Relaxed structures from a DFT study of an adlayer of atomic F on Rh(211)

They can include metastable forms and reference structures, such as a clean host or a free molecule. Learned potentials proposed many of the starting structures, and made any amorphous part.

A slab (F18Rh72), relaxed in rev-vdW-DF2 with the first 36 atoms held:
90
Lattice="10.4379 0 0 -2.0876 10.227 0 0 0 25" pbc="T T F"
Rh 9.394 0.852 6
Rh 7.307 2.557 6
Rh 5.219 4.261 6
Rh 3.131 5.966 6
Rh 1.044 7.67 6
Rh -1.044 9.375 6
Rh 3.479 0 6.778
Rh 1.392 1.704 6.778
Rh -0.696 3.409 6.778
Rh 7.654 5.114 6.778
Rh 5.567 6.818 6.778
Rh 3.479 8.523 6.778
Rh 5.915 0.852 7.556
Rh 3.827 2.557 7.556
Rh 1.74 4.261 7.556
Rh -0.348 5.966 7.556
Rh 8.002 7.67 7.556
Rh 5.915 9.375 7.556
Rh 0 0 8.334
Rh 8.35 1.704 8.334
Rh 6.263 3.409 8.334
Rh 4.175 5.114 8.334
Rh 2.088 6.818 8.334
Rh 0 8.523 8.334
Rh 2.436 0.852 9.112
Rh 0.348 2.557 9.112
Rh 8.698 4.261 9.112
Rh 6.611 5.966 9.112
Rh 4.523 7.67 9.112
Rh 2.436 9.375 9.112
Rh 6.959 0 9.89
Rh 4.871 1.704 9.89
Rh 2.783 3.409 9.89
Rh 0.696 5.114 9.89
Rh -1.392 6.818 9.89
Rh 6.959 8.523 9.89
Rh 9.386 0.83 10.647
Rh 1.04 7.645 10.644
Rh -1.048 9.354 10.646
Rh 7.298 2.533 10.653
Rh 5.21 4.234 10.662
Rh 3.133 5.943 10.652
Rh 1.392 1.681 11.431
Rh -0.669 3.395 11.424
Rh 7.668 5.104 11.414
Rh 5.582 6.803 11.422
Rh 3.494 8.509 11.425
Rh 1.393 10.206 11.432
Rh 1.74 4.24 12.242
Rh -0.337 5.949 12.218
Rh 8.015 7.668 12.215
Rh 5.912 9.382 12.234
Rh 5.919 0.857 12.256
Rh 3.82 2.547 12.255
Rh 8.374 1.708 12.917
Rh 6.306 3.457 12.947
Rh 2.093 6.807 12.927
Rh 0.011 8.499 12.916
Rh -2.084 10.204 12.906
Rh 4.202 5.151 12.958
Rh 2.46 0.829 13.715
Rh 0.387 2.561 13.704
Rh 8.687 4.269 13.656
Rh 6.656 6.031 13.684
Rh 4.522 7.678 13.664
Rh 2.411 9.353 13.665
Rh 4.793 1.678 14.51
Rh 2.725 3.321 14.529
F 7.988 1.189 14.838
F 1.675 6.22 14.834
F -0.344 7.953 14.834
F 7.947 9.649 14.803
F 6.18 3.195 14.951
F 4.027 4.899 14.968
Rh 4.492 10.054 15.145
Rh 0.225 4.876 15.178
Rh 8.7 6.599 15.235
Rh 6.531 8.324 15.197
F 0.142 1.831 15.44
F 2.251 0.172 15.484
F 2.942 8.871 15.616
F 9.09 3.774 15.658
F 7.13 5.463 15.665
F 5.011 7.145 15.66
F 3.666 2.443 16.091
F 1.677 3.977 16.197
F 5.683 1.054 16.374
F 7.897 7.835 16.612
F 5.787 9.546 16.625
F -0.361 6.114 16.664

A slab (F24Rh72), relaxed in rev-vdW-DF2 with the first 36 atoms held:
96
Lattice="10.4379 0 0 -2.0876 10.227 0 0 0 25" pbc="T T F"
Rh 9.394 0.852 6
Rh 7.307 2.557 6
Rh 5.219 4.261 6
Rh 3.131 5.966 6
Rh 1.044 7.67 6
Rh -1.044 9.375 6
Rh 3.479 0 6.778
Rh 1.392 1.704 6.778
Rh -0.696 3.409 6.778
Rh 7.654 5.114 6.778
Rh 5.567 6.818 6.778
Rh 3.479 8.523 6.778
Rh 5.915 0.852 7.556
Rh 3.827 2.557 7.556
Rh 1.74 4.261 7.556
Rh -0.348 5.966 7.556
Rh 8.002 7.67 7.556
Rh 5.915 9.375 7.556
Rh 0 0 8.334
Rh 8.35 1.704 8.334
Rh 6.263 3.409 8.334
Rh 4.175 5.114 8.334
Rh 2.088 6.818 8.334
Rh 0 8.523 8.334
Rh 2.436 0.852 9.112
Rh 0.348 2.557 9.112
Rh 8.698 4.261 9.112
Rh 6.611 5.966 9.112
Rh 4.523 7.67 9.112
Rh 2.436 9.375 9.112
Rh 6.959 0 9.89
Rh 4.871 1.704 9.89
Rh 2.783 3.409 9.89
Rh 0.696 5.114 9.89
Rh -1.392 6.818 9.89
Rh 6.959 8.523 9.89
Rh 9.401 0.836 10.63
Rh 7.313 2.541 10.63
Rh 5.226 4.245 10.63
Rh 3.138 5.949 10.63
Rh 1.051 7.654 10.63
Rh -1.037 9.359 10.63
Rh 3.454 0.009 11.39
Rh 1.367 1.714 11.39
Rh 9.717 3.418 11.39
Rh 7.63 5.122 11.39
Rh 5.542 6.827 11.39
Rh 3.454 8.531 11.39
Rh 5.881 0.815 12.245
Rh 3.793 2.52 12.245
Rh 1.705 4.224 12.245
Rh -0.382 5.929 12.244
Rh 7.968 7.633 12.244
Rh 5.881 9.338 12.244
Rh 0.009 0.013 12.884
Rh 8.359 1.717 12.884
Rh 6.272 3.422 12.884
Rh 4.185 5.127 12.884
Rh 2.097 6.831 12.884
Rh 0.009 8.536 12.884
Rh 2.314 0.961 13.735
Rh 0.226 2.665 13.734
Rh 8.577 4.371 13.735
Rh 6.489 6.076 13.735
Rh 4.403 7.782 13.735
Rh 2.314 9.483 13.734
F 6.863 0.724 14.305
F 4.776 2.43 14.304
F 2.688 4.134 14.303
F 0.6 5.839 14.304
F -1.488 7.542 14.305
F 6.863 9.247 14.306
F 9.36 1.547 14.817
F 7.273 3.253 14.817
F 5.186 4.957 14.817
F 3.099 6.661 14.816
F 1.01 8.364 14.817
F -1.078 10.07 14.816
Rh 4.032 1.076 15.598
Rh 1.944 2.78 15.598
Rh -0.142 4.485 15.598
Rh 8.206 6.19 15.601
Rh 6.12 7.894 15.601
Rh 4.03 9.599 15.6
F 5.725 0.992 16.752
F 1.103 1.645 16.811
F 3.637 2.694 16.752
F 9.454 3.348 16.809
F 1.551 4.4 16.751
F 7.366 5.054 16.814
F -0.538 6.102 16.752
F 5.278 6.758 16.813
F 7.813 7.81 16.752
F 3.189 8.464 16.813
F 5.724 9.513 16.753
F 1.103 10.166 16.809

A slab (F24Rh72), relaxed in rev-vdW-DF2 with the first 36 atoms held:
96
Lattice="10.4379 0 0 -2.0876 10.227 0 0 0 25" pbc="T T F"
Rh 9.394 0.852 6
Rh 7.307 2.557 6
Rh 5.219 4.261 6
Rh 3.131 5.966 6
Rh 1.044 7.67 6
Rh -1.044 9.375 6
Rh 3.479 0 6.778
Rh 1.392 1.704 6.778
Rh -0.696 3.409 6.778
Rh 7.654 5.114 6.778
Rh 5.567 6.818 6.778
Rh 3.479 8.523 6.778
Rh 5.915 0.852 7.556
Rh 3.827 2.557 7.556
Rh 1.74 4.261 7.556
Rh -0.348 5.966 7.556
Rh 8.002 7.67 7.556
Rh 5.915 9.375 7.556
Rh 0 0 8.334
Rh 8.35 1.704 8.334
Rh 6.263 3.409 8.334
Rh 4.175 5.114 8.334
Rh 2.088 6.818 8.334
Rh 0 8.523 8.334
Rh 2.436 0.852 9.112
Rh 0.348 2.557 9.112
Rh 8.698 4.261 9.112
Rh 6.611 5.966 9.112
Rh 4.523 7.67 9.112
Rh 2.436 9.375 9.112
Rh 6.959 0 9.89
Rh 4.871 1.704 9.89
Rh 2.783 3.409 9.89
Rh 0.696 5.114 9.89
Rh -1.392 6.818 9.89
Rh 6.959 8.523 9.89
Rh 9.401 0.836 10.63
Rh 7.314 2.541 10.63
Rh 5.226 4.245 10.63
Rh 3.138 5.949 10.63
Rh 1.051 7.654 10.63
Rh -1.037 9.359 10.63
Rh 3.454 0.009 11.39
Rh 1.367 1.714 11.39
Rh 9.717 3.418 11.39
Rh 7.63 5.123 11.39
Rh 5.542 6.827 11.39
Rh 3.454 8.532 11.39
Rh 5.881 0.816 12.244
Rh 3.793 2.52 12.245
Rh 1.705 4.224 12.245
Rh -0.382 5.929 12.244
Rh 7.968 7.634 12.245
Rh 5.88 9.338 12.245
Rh 0.01 0.014 12.884
Rh 8.36 1.718 12.884
Rh 6.272 3.422 12.884
Rh 4.185 5.127 12.884
Rh 2.097 6.832 12.884
Rh 0.009 8.536 12.883
Rh 2.314 0.963 13.735
Rh 0.226 2.666 13.735
Rh 8.576 4.371 13.735
Rh 6.489 6.075 13.734
Rh 4.401 7.779 13.735
Rh 2.314 9.485 13.735
F 6.864 0.725 14.303
F 4.776 2.43 14.303
F 2.688 4.134 14.303
F 0.6 5.838 14.303
F -1.487 7.543 14.304
F 6.864 9.247 14.303
F 9.36 1.549 14.818
F 7.272 3.254 14.818
F 5.184 4.958 14.817
F 3.097 6.663 14.818
F 1.01 8.367 14.817
F -1.078 10.072 14.818
Rh 4.032 1.077 15.598
Rh 1.945 2.782 15.599
Rh -0.143 4.486 15.598
Rh 8.207 6.191 15.599
Rh 6.121 7.894 15.598
Rh 4.033 9.6 15.599
F 5.727 0.992 16.75
F 1.552 4.401 16.75
F 5.727 9.514 16.749
F 1.104 1.646 16.811
F 3.639 2.697 16.75
F 9.455 3.35 16.811
F 7.366 5.055 16.811
F -0.537 6.105 16.75
F 5.279 6.758 16.81
F 7.814 7.81 16.751
F 3.192 8.464 16.811
F 1.104 10.168 16.81
